Relaxed structures from a DFT study of Zr on In's site at the I2 stacking fault on (0001) in InN (P63mc)

They can include metastable forms and reference structures, such as a clean host or a free molecule. Learned potentials proposed many of the starting structures, and made any amorphous part.

A guest at one site (In95N96Zr, charge +1), relaxed in r2SCAN:
192
Lattice="10.6427 -6.1446 0 0 12.2892 0 -1.7738 -1.0241 22.9259" pbc="T T T"
N 0 0.001 2.048
N 5.322 -3.072 2.146
N 8.87 -3.074 2.143
N 3.544 0.001 2.143
N 7.095 0.001 2.144
N 1.772 3.071 2.143
N 5.321 3.073 2.146
N 8.87 3.076 2.143
N 0 6.146 2.146
N 3.547 6.146 2.144
N 7.098 6.145 2.143
N 1.772 9.221 2.143
In 8.858 -5.113 2.849
In 3.55 -2.049 2.849
In 7.093 -2.046 2.848
In 1.784 1.031 2.849
In 5.323 1.026 2.848
In 8.868 1.023 2.848
In 0 4.101 2.849
In 3.549 4.099 2.848
In 7.092 4.096 2.849
In 1.774 7.168 2.848
In 5.319 7.17 2.848
In 0 10.23 2.849
N 8.875 -5.123 5.002
N 3.547 -2.047 5.01
N 7.096 -2.048 5.01
N 1.767 1.021 5.002
N 5.32 1.024 5.01
N 8.869 1.026 5.01
N 0 4.097 5.01
N 3.546 4.096 5.01
N 7.096 4.098 5.01
N 1.773 7.171 5.01
N 5.323 7.169 5.01
N 0 10.249 5.002
In 5.322 -3.072 5.711
In 8.87 -3.071 5.711
In 0 0.001 5.721
In 3.547 0 5.711
In 7.095 0.001 5.711
In 1.773 3.074 5.711
In 5.321 3.073 5.711
In 8.868 3.074 5.711
In 0 6.146 5.711
In 3.547 6.146 5.711
In 7.095 6.145 5.711
In 1.774 9.218 5.711
N 5.321 -3.071 7.875
N 8.869 -3.074 7.874
N 0 0.001 7.88
N 3.546 0.002 7.874
N 7.095 0.001 7.875
N 1.774 3.071 7.874
N 5.322 3.074 7.875
N 8.871 3.074 7.874
N 0 6.145 7.875
N 3.547 6.146 7.875
N 7.097 6.146 7.874
N 1.772 9.219 7.874
In 8.868 -5.119 8.581
In 3.547 -2.047 8.575
In 7.095 -2.048 8.576
In 1.775 1.026 8.58
In 5.321 1.025 8.575
In 8.869 1.025 8.576
In 0 4.096 8.575
In 3.548 4.097 8.575
In 7.096 4.098 8.576
In 1.773 7.17 8.575
In 5.321 7.17 8.576
In 0 10.241 8.581
N 3.547 -2.047 10.748
N 7.095 -2.048 10.748
N 5.322 1.025 10.748
N 8.869 1.025 10.748
N 0 4.096 10.748
N 3.548 4.097 10.748
N 7.096 4.098 10.748
N 1.773 7.17 10.748
N 5.321 7.17 10.748
N 8.869 -5.12 10.751
N 1.774 1.025 10.751
N 0 10.242 10.751
In 5.321 -1.023 11.45
In 1.774 5.121 11.45
In 7.094 -4.096 11.453
In 1.774 -1.023 11.453
In 8.869 -1.024 11.451
In 0 2.049 11.453
In 3.548 2.05 11.452
In 7.095 2.049 11.451
In 5.322 5.122 11.451
In 8.868 5.121 11.455
In -0.001 8.193 11.453
In 3.547 8.194 11.451
N 7.095 -4.097 13.628
N 1.772 -1.023 13.629
N 5.321 -1.023 13.625
N 8.869 -1.024 13.626
N -0.001 2.048 13.629
N 3.548 2.05 13.627
N 7.096 2.05 13.627
N 1.773 5.121 13.625
N 5.322 5.122 13.627
N 8.868 5.121 13.63
N -0.001 8.194 13.628
N 3.547 8.194 13.626
In 5.321 -3.071 14.321
In 8.868 -3.072 14.323
In -0.001 0.001 14.326
In 3.547 0.001 14.321
In 7.095 0.001 14.321
In 1.773 3.073 14.321
In 5.322 3.074 14.323
In 8.868 3.073 14.326
In 0 6.145 14.321
In 3.547 6.145 14.321
In 7.095 6.145 14.326
In 1.773 9.218 14.323
N 5.322 -3.072 16.493
N 8.868 -3.072 16.496
N -0.002 0 16.501
N 3.547 0 16.493
N 7.095 0.002 16.493
N 1.773 3.073 16.493
N 5.322 3.074 16.496
N 8.868 3.075 16.501
N 0 6.146 16.493
N 3.548 6.145 16.493
N 7.096 6.145 16.501
N 1.773 9.218 16.496
In 7.094 -4.094 17.18
In 1.775 -1.023 17.18
In 5.321 -1.023 17.177
In 8.869 -1.022 17.177
In 3.547 2.049 17.177
In 7.094 2.048 17.18
In 0 2.051 17.18
In 1.774 5.122 17.177
In 5.32 5.121 17.18
In 8.869 5.121 17.186
In 0.001 8.193 17.18
In 3.548 8.193 17.177
N 8.869 -1.024 19.35
N 3.549 2.05 19.35
N 3.546 8.195 19.35
N 7.094 -4.096 19.359
N 1.774 -1.022 19.359
N 5.321 -1.023 19.351
N 0.001 2.049 19.359
N 7.096 2.048 19.359
N 1.774 5.122 19.351
N 5.321 5.123 19.359
N 8.869 5.122 19.374
N -0.001 8.193 19.359
In 5.317 -3.069 20.037
In 8.869 -3.069 20.038
In 0.009 0.006 20.026
In 3.551 0.004 20.037
In 7.095 -0.004 20.037
In 1.778 3.076 20.037
In 5.319 3.072 20.038
In 8.869 3.063 20.027
In -0.001 6.141 20.037
In 3.543 6.149 20.037
In 7.086 6.151 20.026
In 1.776 9.217 20.038
N 5.322 -3.075 22.209
N 8.869 -3.074 22.209
N -0.055 -0.03 22.238
N 3.544 0.002 22.209
N 7.098 0.004 22.209
N 1.773 3.07 22.208
N 5.323 3.075 22.209
N 8.869 3.136 22.238
N -0.003 6.148 22.209
N 3.551 6.147 22.209
N 7.149 6.114 22.238
N 1.771 9.219 22.209
In 3.547 -4.095 22.909
In 7.091 -4.078 22.908
In 1.79 -1.029 22.908
In 5.321 -1.023 22.906
In 8.869 -1.023 22.909
In 3.548 2.049 22.909
In 7.082 2.038 22.909
In 0.003 2.067 22.908
In 1.774 5.121 22.906
In 5.304 5.116 22.908
Zr 8.869 5.122 22.891
In 0.013 8.182 22.909
